Relaxed structures from a DFT study of an adatom of Ni on free-standing monolayer h-BN

They can include metastable forms and reference structures, such as a clean host or a free molecule. Learned potentials proposed many of the starting structures, and made any amorphous part.

A slab (B81N81Ni, net moment 2 μB), relaxed in HSE06:
163
Lattice="22.4557 0 0 -11.2278 19.4472 0 0 0 16" pbc="T T F"
B -0.002 0.01 0.031
B 2.496 0.01 0.021
B 4.99 0.009 0.012
B 7.484 0.008 0.008
B 9.978 0.008 0.006
B 12.473 0.008 0.007
B 14.967 0.008 0.009
B 17.462 0.009 0.014
B 19.955 0.01 0.022
N -0.002 1.448 0.017
N 2.494 1.449 0.012
N 4.988 1.449 0.008
N 7.483 1.448 0.006
N 9.978 1.448 0.006
N 12.473 1.448 0.007
N 14.968 1.448 0.008
N 17.463 1.449 0.011
N 19.958 1.449 0.014
B -1.25 2.169 0.014
B 1.246 2.169 0.013
B 3.741 2.169 0.009
B 6.236 2.169 0.007
B 8.731 2.169 0.006
B 11.226 2.168 0.007
B 13.72 2.169 0.008
B 16.215 2.169 0.009
B 18.71 2.169 0.011
N -1.25 3.609 0.009
N 1.245 3.609 0.008
N 3.741 3.609 0.006
N 6.236 3.609 0.005
N 8.731 3.609 0.006
N 11.226 3.609 0.007
N 13.721 3.609 0.008
N 16.215 3.609 0.008
N 18.71 3.609 0.009
B -2.498 4.33 0.009
B -0.002 4.33 0.008
B 2.493 4.33 0.007
B 4.988 4.33 0.005
B 7.483 4.329 0.006
B 9.978 4.329 0.007
B 12.473 4.329 0.008
B 14.968 4.329 0.008
B 17.463 4.33 0.008
N -2.497 5.77 0.007
N -0.002 5.77 0.007
N 2.493 5.77 0.005
N 4.988 5.77 0.005
N 7.483 5.77 0.006
N 9.978 5.77 0.008
N 12.473 5.77 0.009
N 14.968 5.77 0.009
N 17.463 5.77 0.008
B -3.745 6.49 0.008
B -1.25 6.49 0.007
B 1.245 6.49 0.006
B 3.74 6.49 0.006
B 6.236 6.49 0.006
B 8.731 6.49 0.008
B 11.226 6.49 0.009
B 13.721 6.49 0.01
B 16.216 6.49 0.009
N -3.745 7.931 0.008
N -1.25 7.931 0.007
N 1.245 7.931 0.006
N 3.74 7.931 0.006
N 6.235 7.93 0.007
N 8.73 7.93 0.009
N 11.226 7.93 0.011
N 13.721 7.93 0.011
N 16.216 7.93 0.01
B 9.978 8.65 0.011
B 12.473 8.65 0.012
B -4.992 8.651 0.01
B -2.497 8.651 0.008
B -0.002 8.651 0.007
B 2.493 8.651 0.007
B 4.988 8.651 0.007
B 7.483 8.65 0.009
B 14.968 8.65 0.011
N -4.992 10.091 0.01
N -2.497 10.091 0.009
N -0.002 10.091 0.007
N 2.493 10.091 0.007
N 4.988 10.091 0.008
N 7.483 10.091 0.011
N 9.978 10.091 0.014
N 12.473 10.091 0.015
N 14.968 10.091 0.013
B -6.24 10.811 0.013
B -3.745 10.812 0.01
B -1.25 10.812 0.008
B 1.245 10.812 0.008
B 3.74 10.812 0.008
B 6.235 10.811 0.011
B 8.73 10.81 0.014
B 11.226 10.81 0.018
B 13.721 10.81 0.015
N -6.24 12.252 0.014
N -3.745 12.252 0.01
N -1.25 12.252 0.008
N 1.245 12.252 0.008
N 3.74 12.252 0.009
N 6.235 12.252 0.013
N 8.73 12.251 0.018
N 11.226 12.251 0.023
N 13.721 12.251 0.018
B -7.487 12.971 0.018
B -4.992 12.972 0.013
B -2.497 12.972 0.01
B -0.002 12.972 0.008
B 2.493 12.972 0.009
B 4.988 12.972 0.012
B 7.483 12.971 0.018
B 9.977 12.968 0.026
B 12.474 12.968 0.026
N -7.487 14.413 0.021
N -4.992 14.413 0.013
N -2.497 14.413 0.009
N -0.002 14.413 0.008
N 2.493 14.413 0.009
N 4.988 14.413 0.012
N 7.483 14.413 0.021
N 9.977 14.411 0.036
N 12.474 14.411 0.036
B -8.733 15.132 0.034
B -6.239 15.133 0.017
B -3.744 15.133 0.01
B -1.25 15.133 0.008
B 1.245 15.133 0.008
B 3.74 15.133 0.01
B 6.234 15.133 0.017
B 8.728 15.132 0.034
N -8.733 16.574 0.034
N -6.239 16.574 0.015
N -3.744 16.574 0.009
N -1.25 16.574 0.007
N 1.245 16.574 0.007
N 3.74 16.574 0.01
N 6.234 16.574 0.016
N 8.728 16.574 0.035
B -7.484 17.295 0.023
B -4.991 17.294 0.011
B -2.497 17.294 0.008
B -0.002 17.294 0.007
B 2.492 17.294 0.008
B 4.986 17.294 0.012
B 7.479 17.295 0.024
N -9.981 18.737 0.032
N -7.486 18.735 0.018
N -4.992 18.735 0.009
N -2.497 18.735 0.007
N -0.002 18.735 0.006
N 2.493 18.735 0.008
N 4.987 18.735 0.011
N 7.482 18.735 0.019
N 9.977 18.737 0.033
B 11.226 15.119 0.066
N 11.226 16.574 0.106
B -9.971 17.301 0.063
B 9.966 17.301 0.063
Ni 11.245 16.551 2.383

A slab (B81N81Ni, charge -1, net moment 1 μB), relaxed in HSE06:
163
Lattice="22.4557 0 0 -11.2278 19.4472 0 0 0 16" pbc="T T F"
N 9.974 1.435 6.609
N 12.468 1.435 6.593
N 14.962 1.435 6.599
N 17.457 1.435 6.624
B 8.722 2.156 6.637
B 11.219 2.156 6.604
B 13.715 2.156 6.599
B 16.212 2.156 6.616
N 8.726 3.595 6.648
N 11.221 3.596 6.612
N 13.715 3.596 6.606
N 16.21 3.596 6.625
B 9.969 4.315 6.633
B 12.467 4.316 6.612
B 14.964 4.316 6.618
B 17.462 4.315 6.649
N 9.972 5.757 6.639
N 12.468 5.757 6.617
N 14.963 5.757 6.623
B 11.217 6.476 6.628
B 13.715 6.476 6.621
B 16.214 6.476 6.638
N 11.22 7.918 6.628
N 13.715 7.918 6.622
N 16.211 7.918 6.637
B 9.969 8.636 6.637
B 12.466 8.637 6.624
B 14.964 8.637 6.628
B 17.462 8.636 6.648
N -4.997 10.079 6.636
N -2.502 10.079 6.648
N 4.982 10.081 6.646
N 7.476 10.079 6.638
N 9.972 10.079 6.627
N 12.467 10.079 6.622
N 14.963 10.079 6.626
B -3.747 10.798 6.635
B -1.252 10.797 6.639
B 1.241 10.797 6.638
B 3.734 10.797 6.636
B 6.227 10.797 6.632
B 8.722 10.798 6.626
B 11.218 10.799 6.623
B 13.715 10.799 6.624
B 16.212 10.799 6.629
N -6.245 12.24 6.625
N -3.75 12.24 6.621
N -1.255 12.241 6.615
N 1.24 12.242 6.61
N 3.735 12.242 6.608
N 6.23 12.241 6.611
N 8.724 12.24 6.616
N 11.22 12.24 6.621
N 13.715 12.24 6.625
B -4.997 12.961 6.622
B -2.501 12.96 6.613
B -0.007 12.959 6.605
B 2.487 12.959 6.601
B 4.982 12.959 6.603
B 7.476 12.96 6.61
B 9.971 12.961 6.619
B 12.467 12.962 6.627
B 14.963 12.962 6.628
N -7.493 14.402 6.635
N -4.997 14.401 6.62
N -2.502 14.401 6.603
N -0.007 14.402 6.59
N 2.487 14.402 6.586
N 4.982 14.402 6.591
N 7.477 14.401 6.604
N 9.972 14.401 6.621
N 12.468 14.402 6.635
B -6.245 15.125 6.634
B -3.75 15.123 6.612
B -1.255 15.121 6.594
B 1.24 15.121 6.584
B 3.735 15.121 6.586
B 6.23 15.121 6.597
B 8.725 15.123 6.616
B 11.22 15.125 6.636
B 13.715 15.126 6.646
N -6.245 16.563 6.647
N -3.749 16.562 6.615
N -1.254 16.562 6.59
N 1.24 16.562 6.579
N 3.735 16.562 6.582
N 6.229 16.562 6.597
N 8.724 16.562 6.623
B -4.998 17.286 6.638
B -2.503 17.283 6.605
B -0.008 17.282 6.584
B 2.488 17.282 6.58
B 4.983 17.282 6.591
B 7.478 17.283 6.614
B 9.973 17.286 6.647
N -2.501 18.722 6.61
N -0.007 18.722 6.586
N 2.488 18.722 6.582
N 4.982 18.722 6.595
N 7.476 18.722 6.624
B -3.751 19.445 6.639
B -1.256 19.443 6.601
B 1.24 19.443 6.586
B 3.735 19.443 6.592
B 6.231 19.443 6.614
B 4.981 0.003 6.697
B 22.449 0.003 6.707
N -0.011 1.435 6.738
N 4.986 1.434 6.724
N 7.48 1.434 6.653
N 19.95 1.434 6.671
B 6.226 2.158 6.703
B 18.708 2.156 6.654
B 21.204 2.158 6.719
N -1.258 3.595 6.738
N 6.233 3.595 6.721
N 18.705 3.595 6.666
B 7.471 4.314 6.69
B 19.96 4.314 6.708
N -2.502 5.757 6.716
N 7.477 5.757 6.7
N 17.459 5.757 6.653
B 6.218 6.471 6.744
B 8.718 6.474 6.665
B 18.712 6.474 6.68
N -3.749 7.918 6.669
N -1.254 7.918 6.71
N 1.24 7.922 6.724
N 3.735 7.922 6.72
N 6.229 7.918 6.699
N 8.724 7.918 6.656
B -2.496 8.634 6.676
B -0.002 8.634 6.697
B 2.487 8.635 6.702
B 4.977 8.634 6.69
B 7.471 8.634 6.664
N -0.007 10.081 6.653
N 2.487 10.082 6.652
N -8.74 16.563 6.668
N 11.22 16.563 6.652
B -7.493 17.29 6.675
B 12.468 17.29 6.679
N -9.988 18.723 6.715
N -7.492 18.723 6.71
N -4.996 18.722 6.652
N 9.971 18.722 6.664
B 8.726 19.445 6.654
B 2.488 0.009 6.756
N 2.488 1.436 6.828
B 1.239 2.171 6.832
B 3.736 2.171 6.823
B 0.005 4.309 6.832
B 4.97 4.308 6.819
N -0.008 5.758 6.828
N 4.983 5.758 6.82
B -1.243 6.471 6.756
B 1.254 6.472 6.823
B 3.721 6.472 6.819
N 1.228 3.59 6.919
N 3.748 3.589 6.908
N 2.488 5.773 6.908
B 2.49 4.318 7.267
Ni 2.486 4.315 9.421

A slab (B81N81Ni, charge -1, net moment 1 μB), relaxed in HSE06:
163
Lattice="22.4557 0 0 -11.2278 19.4472 0 0 0 16" pbc="T T F"
N 9.975 1.435 6.628
N 12.469 1.435 6.61
N 14.964 1.435 6.613
N 17.458 1.434 6.643
B 11.221 2.155 6.624
B 13.718 2.155 6.616
B 16.216 2.154 6.633
N 11.221 3.596 6.632
N 13.717 3.596 6.624
N 16.213 3.595 6.642
B 9.971 4.315 6.649
B 12.469 4.315 6.631
B 14.967 4.315 6.635
N 12.469 5.757 6.635
N 14.965 5.756 6.638
B 11.22 6.476 6.642
B 13.718 6.476 6.636
B 16.216 6.475 6.646
N -3.748 7.918 6.649
N 11.221 7.918 6.64
N 13.717 7.918 6.635
N 16.213 7.918 6.639
B -2.498 8.636 6.645
B 9.972 8.638 6.642
B 12.469 8.638 6.636
B 14.966 8.638 6.634
B 17.463 8.636 6.638
N -4.996 10.079 6.627
N -2.501 10.079 6.625
N -0.006 10.081 6.624
N 2.489 10.081 6.627
N 4.983 10.079 6.631
N 7.478 10.079 6.634
N 9.974 10.079 6.635
N 12.469 10.079 6.634
N 14.965 10.079 6.63
B -3.747 10.799 6.621
B -1.253 10.798 6.618
B 1.241 10.798 6.617
B 3.735 10.798 6.621
B 6.23 10.798 6.626
B 8.725 10.8 6.631
B 11.221 10.801 6.635
B 13.717 10.801 6.634
B 16.213 10.8 6.627
N -6.243 12.24 6.625
N -3.748 12.24 6.613
N -1.253 12.24 6.604
N 1.241 12.241 6.601
N 3.736 12.24 6.603
N 6.231 12.24 6.612
N 8.726 12.24 6.624
N 11.222 12.24 6.636
N 13.717 12.24 6.637
B -4.996 12.961 6.62
B -2.501 12.96 6.606
B -0.006 12.96 6.598
B 2.489 12.96 6.597
B 4.984 12.96 6.603
B 7.479 12.961 6.616
B 9.974 12.963 6.634
B 12.469 12.964 6.644
B 14.964 12.963 6.636
N -7.491 14.401 6.646
N -4.995 14.4 6.622
N -2.5 14.4 6.602
N -0.006 14.4 6.591
N 2.489 14.4 6.587
N 4.983 14.4 6.594
N 7.478 14.4 6.613
N 9.974 14.401 6.64
B -6.244 15.125 6.641
B -3.749 15.122 6.615
B -1.254 15.121 6.597
B 1.241 15.121 6.588
B 3.737 15.121 6.589
B 6.232 15.122 6.604
B 8.727 15.125 6.632
N -3.747 16.56 6.621
N -1.253 16.561 6.598
N 1.241 16.561 6.586
N 3.736 16.561 6.588
N 6.23 16.56 6.605
N 8.725 16.561 6.642
B -4.997 17.284 6.646
B -2.502 17.282 6.614
B -0.006 17.281 6.595
B 2.489 17.281 6.589
B 4.985 17.282 6.599
B 7.48 17.284 6.63
N -2.5 18.721 6.623
N -0.006 18.721 6.601
N 2.488 18.721 6.593
N 4.983 18.721 6.605
N 7.476 18.72 6.643
B -1.255 19.442 6.617
B 1.241 19.442 6.601
B 3.738 19.442 6.603
B 6.234 19.442 6.63
N 4.987 1.433 6.731
N 7.48 1.434 6.666
N 19.952 1.433 6.712
B 6.224 2.153 6.708
B 8.723 2.154 6.653
B 18.714 2.153 6.685
N 6.231 3.595 6.722
N 8.726 3.595 6.662
N 18.708 3.595 6.699
B -2.489 4.31 6.744
B 7.472 4.313 6.69
B 17.466 4.313 6.668
N -2.5 5.757 6.705
N -0.006 5.761 6.726
N 2.489 5.761 6.734
N 4.983 5.757 6.723
N 7.478 5.756 6.683
N 9.973 5.756 6.651
N 17.461 5.756 6.663
B -1.248 6.473 6.698
B 1.241 6.473 6.713
B 3.731 6.473 6.71
B 6.225 6.473 6.691
B 8.723 6.475 6.662
B 18.714 6.473 6.673
N -1.253 7.919 6.659
N 1.241 7.921 6.667
N 3.736 7.92 6.669
N 6.23 7.918 6.664
N 8.726 7.918 6.651
B -0.005 8.636 6.65
B 2.488 8.636 6.655
B 4.981 8.636 6.655
B 7.476 8.636 6.65
N 12.469 14.402 6.66
B 11.222 15.128 6.666
B 13.716 15.128 6.669
N -8.738 16.562 6.701
N -6.242 16.561 6.655
N 11.221 16.562 6.696
B -9.987 17.295 6.741
B -7.493 17.289 6.694
B 9.975 17.289 6.684
N -7.488 18.72 6.722
N -4.993 18.72 6.663
N 9.971 18.72 6.711
B -6.248 19.444 6.709
B -3.751 19.442 6.651
B 8.73 19.444 6.692
B -0.007 0.01 6.812
B 2.49 0.01 6.817
B -1.241 2.147 6.813
B 3.724 2.147 6.826
N -1.254 3.596 6.816
N 3.736 3.596 6.832
B 0.007 4.31 6.819
B 2.475 4.31 6.828
B 4.972 4.31 6.764
N -9.987 18.722 6.813
N -0.019 1.428 6.901
N 2.501 1.428 6.905
N 1.241 3.611 6.907
B 1.241 2.155 7.258
Ni 1.223 2.143 9.414

A slab (B81N81Ni, charge -2), relaxed in HSE06:
163
Lattice="22.4557 0 0 -11.2278 19.4472 0 0 0 16" pbc="T T F"
N 9.982 1.431 7.031
N 12.475 1.431 7.021
N 14.969 1.431 7.029
B 8.733 2.151 7.05
B 11.228 2.152 7.029
B 13.723 2.152 7.027
B 16.218 2.151 7.046
N 11.229 3.592 7.035
N 13.722 3.592 7.033
B 9.98 4.312 7.047
B 12.475 4.313 7.035
B 14.971 4.312 7.044
N 12.475 5.753 7.038
N 14.97 5.753 7.047
B 11.228 6.473 7.043
B 13.723 6.473 7.041
N 11.228 7.914 7.042
N 13.723 7.914 7.04
B 9.98 8.634 7.047
B 12.475 8.634 7.039
B 14.971 8.634 7.044
N -4.99 10.076 7.047
N 9.98 10.075 7.041
N 12.475 10.075 7.036
N 14.97 10.075 7.038
B -3.742 10.796 7.046
B 6.237 10.796 7.05
B 8.732 10.795 7.042
B 11.228 10.795 7.037
B 13.723 10.795 7.036
B 16.219 10.795 7.039
N -6.237 12.236 7.033
N -3.742 12.237 7.033
N -1.247 12.237 7.034
N 1.248 12.238 7.035
N 3.743 12.237 7.036
N 6.238 12.237 7.036
N 8.733 12.236 7.036
N 11.228 12.236 7.036
N 13.723 12.236 7.035
B -4.99 12.956 7.031
B -2.495 12.956 7.029
B 0 12.957 7.028
B 2.495 12.957 7.029
B 4.99 12.956 7.031
B 7.485 12.956 7.033
B 9.98 12.957 7.037
B 12.475 12.957 7.039
B 14.971 12.957 7.036
N -7.485 14.396 7.04
N -4.989 14.396 7.029
N -2.494 14.397 7.021
N 0 14.397 7.016
N 2.495 14.397 7.016
N 4.99 14.397 7.021
N 7.485 14.396 7.03
N 9.98 14.396 7.041
N 12.475 14.396 7.047
B -6.237 15.117 7.039
B -3.742 15.117 7.025
B -1.247 15.117 7.016
B 1.248 15.117 7.013
B 3.742 15.117 7.016
B 6.237 15.117 7.025
B 8.732 15.117 7.039
N -6.236 16.556 7.049
N -3.741 16.557 7.028
N -1.247 16.557 7.014
N 1.248 16.557 7.008
N 3.742 16.557 7.013
N 6.236 16.557 7.026
N 8.731 16.556 7.048
B -4.989 17.278 7.044
B -2.494 17.278 7.023
B 0 17.278 7.011
B 2.495 17.278 7.01
B 4.99 17.278 7.021
B 7.484 17.278 7.042
N -2.493 18.717 7.029
N 0.001 18.718 7.014
N 2.495 18.718 7.013
N 4.988 18.717 7.026
B -3.742 19.438 7.048
B -1.247 19.438 7.024
B 1.248 19.438 7.015
B 3.742 19.438 7.022
B 6.237 19.438 7.044
N 4.996 1.428 7.101
N 7.489 1.43 7.059
N 17.462 1.43 7.055
N 19.955 1.428 7.097
B 3.746 2.15 7.149
B 21.205 2.15 7.146
B 6.239 2.151 7.088
B 18.712 2.151 7.084
N 1.248 3.593 7.116
N 6.243 3.591 7.102
N 8.735 3.592 7.058
N 16.216 3.592 7.054
N 18.708 3.591 7.097
B 4.992 4.31 7.141
B 7.486 4.312 7.082
B 17.465 4.312 7.077
B 19.959 4.31 7.136
N -2.497 5.755 7.132
N 4.992 5.755 7.137
N 7.487 5.753 7.084
N 9.981 5.753 7.05
N 17.464 5.753 7.079
B -1.246 6.476 7.142
B 3.741 6.476 7.145
B 6.236 6.472 7.104
B 8.732 6.473 7.065
B 16.219 6.473 7.06
B 18.715 6.472 7.098
N -3.743 7.915 7.081
N -1.249 7.919 7.106
N 1.248 7.921 7.113
N 3.744 7.919 7.109
N 6.238 7.915 7.086
N 8.733 7.914 7.059
N 16.218 7.914 7.054
B -2.494 8.635 7.083
B 0 8.636 7.097
B 2.495 8.636 7.098
B 4.99 8.635 7.087
B 7.484 8.634 7.066
B 17.467 8.634 7.061
N -2.496 10.077 7.059
N 0 10.079 7.067
N 2.495 10.079 7.068
N 4.991 10.077 7.063
N 7.485 10.076 7.052
B -1.247 10.796 7.054
B 1.248 10.796 7.057
B 3.742 10.796 7.056
B 11.228 15.118 7.052
B 13.723 15.118 7.052
N -8.732 16.556 7.07
N 11.227 16.556 7.07
B -7.484 17.278 7.071
B 9.979 17.278 7.07
B 12.475 17.28 7.088
N -9.98 18.716 7.123
N -7.481 18.714 7.093
N -4.987 18.716 7.056
N 7.482 18.716 7.053
N 9.977 18.714 7.091
B -8.73 19.438 7.131
B -6.236 19.438 7.084
B 8.731 19.438 7.081
B 11.225 19.438 7.13
N -0.009 1.423 7.167
N 2.505 1.423 7.168
B 1.248 2.142 7.248
N -1.26 3.589 7.169
N 3.755 3.589 7.172
B -0.009 4.318 7.247
B 2.504 4.318 7.249
N -0.003 5.766 7.177
N 2.498 5.766 7.179
B 1.248 6.477 7.158
Ni 1.249 3.576 8.992

A slab (B81N81Ni, charge +1, net moment 1 μB), relaxed in rev-vdW-DF2:
163
Lattice="22.5838 0 0 -11.2919 19.5581 0 0 0 16" pbc="T T F"
N 8.766 16.651 7.05
B 2.533 0.014 7.082
B 5.032 0.006 7.075
B 7.535 0.003 7.083
B 10.04 0.002 7.099
B 12.545 0.002 7.117
B 15.05 0.003 7.139
N 12.547 1.45 7.131
N 2.515 1.453 7.085
N 5.023 1.451 7.067
N 7.531 1.451 7.08
N 10.039 1.45 7.104
B 1.266 2.184 7.125
B 3.776 2.182 7.075
B 6.281 2.178 7.074
B 8.787 2.176 7.094
B 11.292 2.175 7.122
N 1.257 3.623 7.128
N 3.768 3.625 7.083
N 6.277 3.624 7.08
N 8.785 3.623 7.102
N 11.293 3.623 7.133
B 7.532 4.349 7.094
B 10.039 4.347 7.122
B 2.516 4.352 7.104
B 5.025 4.351 7.083
N 2.511 5.795 7.108
N 5.021 5.796 7.091
N 7.53 5.796 7.104
N 10.039 5.795 7.134
B 1.256 6.521 7.127
B 3.767 6.521 7.099
B 6.276 6.52 7.099
B 8.785 6.519 7.122
N 1.255 7.967 7.123
N 3.765 7.968 7.101
N 6.275 7.968 7.104
N 8.784 7.968 7.131
B 0 8.692 7.137
B 2.51 8.692 7.108
B 5.02 8.691 7.1
B 7.529 8.69 7.118
N -0.001 10.14 7.128
N 2.509 10.141 7.103
N 5.019 10.14 7.097
N 7.529 10.14 7.119
B -1.255 10.865 7.139
B 1.254 10.865 7.11
B 3.763 10.864 7.094
B 6.272 10.861 7.102
B 8.782 10.859 7.14
N -1.256 12.314 7.128
N 1.254 12.314 7.101
N 3.764 12.314 7.085
N 6.273 12.312 7.093
N 8.783 12.313 7.138
B -2.509 13.039 7.137
B -0.001 13.038 7.11
B 2.507 13.038 7.088
B 5.015 13.035 7.079
B 7.524 13.029 7.104
N -2.51 14.488 7.124
N -0.001 14.488 7.103
N 2.509 14.488 7.085
N 5.017 14.487 7.069
N 7.525 14.483 7.081
B -3.762 15.213 7.128
B -1.255 15.212 7.108
B 1.253 15.212 7.094
B 3.759 15.211 7.079
B 6.265 15.207 7.068
B 8.771 15.195 7.098
N -6.271 16.663 7.129
N -3.763 16.662 7.109
N -1.254 16.661 7.101
N 1.254 16.661 7.097
N 3.762 16.661 7.092
N 6.268 16.661 7.081
B -7.513 17.389 7.126
B -5.011 17.388 7.104
B -2.506 17.387 7.099
B -0.001 17.386 7.1
B 2.505 17.386 7.102
B 5.008 17.386 7.103
B 7.507 17.383 7.098
B 9.994 17.36 7.149
N -10.026 18.84 7.109
N -7.521 18.836 7.085
N -5.015 18.836 7.084
N -2.507 18.835 7.092
N 0.001 18.835 7.104
N 2.509 18.835 7.118
N 5.017 18.835 7.137
B 0.024 0.023 7.184
B 17.553 0.004 7.179
N 15.055 1.449 7.164
N 17.564 1.448 7.212
N 0.004 1.452 7.18
B -1.256 2.182 7.22
B 13.798 2.175 7.154
B 16.304 2.177 7.193
B 18.811 2.179 7.233
N -1.254 3.619 7.202
N 13.801 3.622 7.167
N 16.31 3.622 7.201
N 18.819 3.621 7.222
B -2.512 4.35 7.209
B 12.546 4.347 7.156
B 15.053 4.348 7.187
B 17.561 4.349 7.21
B 0.002 4.35 7.161
N -2.51 5.793 7.195
N 0 5.793 7.153
N 12.547 5.795 7.167
N 15.055 5.795 7.192
N 17.565 5.794 7.205
B -3.766 6.52 7.197
B -1.255 6.521 7.17
B 11.292 6.518 7.156
B 13.8 6.519 7.184
B 16.309 6.52 7.199
N -3.765 7.967 7.188
N -1.255 7.966 7.16
N 11.292 7.968 7.168
N 13.801 7.968 7.193
N 16.31 7.968 7.199
B -5.02 8.692 7.193
B -2.51 8.692 7.17
B 10.038 8.689 7.154
B 12.546 8.689 7.188
B 15.055 8.691 7.2
N -5.02 10.141 7.188
N -2.51 10.141 7.16
N 10.037 10.14 7.165
N 12.546 10.141 7.202
N 15.055 10.141 7.205
B -6.273 10.864 7.198
B -3.764 10.865 7.17
B 11.292 10.858 7.194
B 13.801 10.861 7.211
N -6.275 12.315 7.196
N -3.766 12.315 7.16
N 11.291 12.314 7.214
N 13.8 12.314 7.224
B -7.526 13.035 7.211
B -5.018 13.038 7.171
B 10.035 13.026 7.18
B 12.547 13.028 7.234
N -7.53 14.489 7.203
N -5.02 14.489 7.154
N 10.036 14.488 7.192
B -8.776 15.206 7.221
B -6.269 15.212 7.162
N -8.778 16.663 7.181
B -10.005 17.394 7.185
N 7.528 18.832 7.191
B 20.048 0.013 7.269
N 20.074 1.446 7.263
N 12.544 14.489 7.265
B 11.29 15.182 7.27
N 11.289 16.671 7.313
N 10.045 18.826 7.312
Ni 10.899 17.883 8.95

A slab (B81N81Ni, net moment 2 μB), relaxed in r2SCAN+rVV10:
163
Lattice="22.4948 0 0 -11.2474 19.4811 0 0 0 16" pbc="T T F"
B 4.999 -0.001 6.906
B 7.498 0.001 6.907
B 9.998 0.001 6.907
B 12.497 0.001 6.907
B 14.996 0.001 6.907
B 17.496 0.001 6.907
B 19.995 -0.001 6.906
N -0.004 1.439 6.918
N 2.503 1.439 6.918
N 4.999 1.444 6.912
N 7.498 1.444 6.911
N 9.998 1.444 6.91
N 12.497 1.444 6.91
N 14.996 1.444 6.909
N 17.496 1.444 6.91
N 19.995 1.444 6.913
B 3.751 2.162 6.925
B 6.249 2.165 6.916
B 8.748 2.166 6.913
B 11.247 2.166 6.911
B 13.747 2.166 6.911
B 16.246 2.166 6.911
B 18.745 2.165 6.915
B 21.243 2.162 6.925
N -1.251 3.609 6.935
N 3.75 3.609 6.937
N 6.249 3.609 6.92
N 8.748 3.609 6.914
N 11.247 3.609 6.912
N 13.747 3.609 6.912
N 16.246 3.609 6.912
N 18.745 3.609 6.917
B -0.014 4.342 6.947
B 5.003 4.332 6.926
B 7.5 4.331 6.917
B 9.998 4.33 6.914
B 12.497 4.33 6.912
B 14.996 4.33 6.912
B 17.494 4.331 6.914
B 19.991 4.332 6.924
N -2.5 5.774 6.914
N -0.002 5.778 6.905
N 2.501 5.778 6.906
N 5 5.774 6.917
N 7.499 5.774 6.915
N 9.998 5.773 6.913
N 12.497 5.773 6.912
N 14.996 5.773 6.911
N 17.495 5.774 6.912
B -3.751 6.496 6.91
B -1.253 6.499 6.905
B 1.25 6.499 6.905
B 3.753 6.499 6.907
B 6.25 6.496 6.914
B 8.749 6.495 6.913
B 11.248 6.495 6.912
B 13.746 6.495 6.911
B 16.245 6.495 6.911
N -3.75 7.938 6.904
N -1.251 7.94 6.897
N 1.25 7.939 6.896
N 3.75 7.94 6.898
N 6.249 7.938 6.907
N 8.748 7.938 6.91
N 11.247 7.938 6.91
N 13.747 7.938 6.909
N 16.246 7.938 6.907
B -5 8.66 6.904
B -2.501 8.661 6.899
B -0.001 8.661 6.895
B 2.5 8.661 6.896
B 5 8.661 6.902
B 7.499 8.66 6.907
B 9.998 8.659 6.908
B 12.497 8.659 6.908
B 14.996 8.659 6.907
N -4.999 10.103 6.901
N -2.5 10.103 6.897
N 0 10.103 6.893
N 2.499 10.103 6.894
N 4.999 10.103 6.899
N 7.498 10.103 6.903
N 9.998 10.102 6.905
N 12.497 10.102 6.905
N 14.996 10.102 6.904
B -6.249 10.824 6.901
B -3.75 10.825 6.898
B -1.25 10.825 6.895
B 1.25 10.825 6.894
B 3.749 10.825 6.896
B 6.249 10.825 6.9
B 8.748 10.824 6.903
B 11.247 10.824 6.904
B 13.747 10.824 6.903
N -6.249 12.267 6.899
N -3.749 12.267 6.897
N -1.25 12.267 6.895
N 1.25 12.267 6.895
N 3.749 12.267 6.896
N 6.249 12.267 6.899
N 8.748 12.267 6.901
N 11.247 12.266 6.901
N 13.747 12.266 6.901
B -7.498 12.988 6.899
B -4.999 12.988 6.898
B -2.5 12.989 6.897
B 0 12.989 6.896
B 2.499 12.989 6.896
B 4.999 12.989 6.898
B 7.498 12.988 6.9
B 9.998 12.988 6.9
B 12.497 12.988 6.9
N -7.498 14.431 6.898
N -4.999 14.431 6.898
N -2.499 14.432 6.897
N 0 14.432 6.897
N 2.499 14.432 6.898
N 4.999 14.432 6.898
N 7.498 14.431 6.899
N 9.997 14.431 6.899
N 12.497 14.431 6.899
B -8.748 15.152 6.898
B -6.248 15.152 6.898
B -3.749 15.153 6.898
B -1.25 15.153 6.899
B 1.25 15.153 6.899
B 3.749 15.153 6.899
B 6.248 15.153 6.899
B 8.748 15.152 6.899
B 11.247 15.152 6.899
N -8.748 16.595 6.899
N -6.248 16.595 6.898
N -3.749 16.596 6.9
N -1.25 16.596 6.901
N 1.25 16.596 6.901
N 3.749 16.596 6.901
N 6.248 16.596 6.9
N 8.747 16.595 6.899
N 11.247 16.595 6.899
B -9.998 17.315 6.902
B -7.498 17.315 6.899
B -4.999 17.317 6.9
B -2.499 17.317 6.902
B 0 17.318 6.903
B 2.499 17.318 6.903
B 4.999 17.317 6.902
B 7.498 17.317 6.901
B 9.997 17.315 6.899
N -9.998 18.758 6.906
N -7.497 18.758 6.901
N -4.999 18.76 6.903
N -2.499 18.761 6.905
N 0 18.761 6.906
N 2.499 18.761 6.905
N 4.999 18.761 6.905
N 7.498 18.76 6.903
N 9.996 18.758 6.901
B -8.747 19.477 6.909
B 11.246 19.476 6.909
B 1.249 2.146 6.981
N 1.249 3.611 6.995
B 2.513 4.343 6.951
Ni 1.287 3.402 9.107
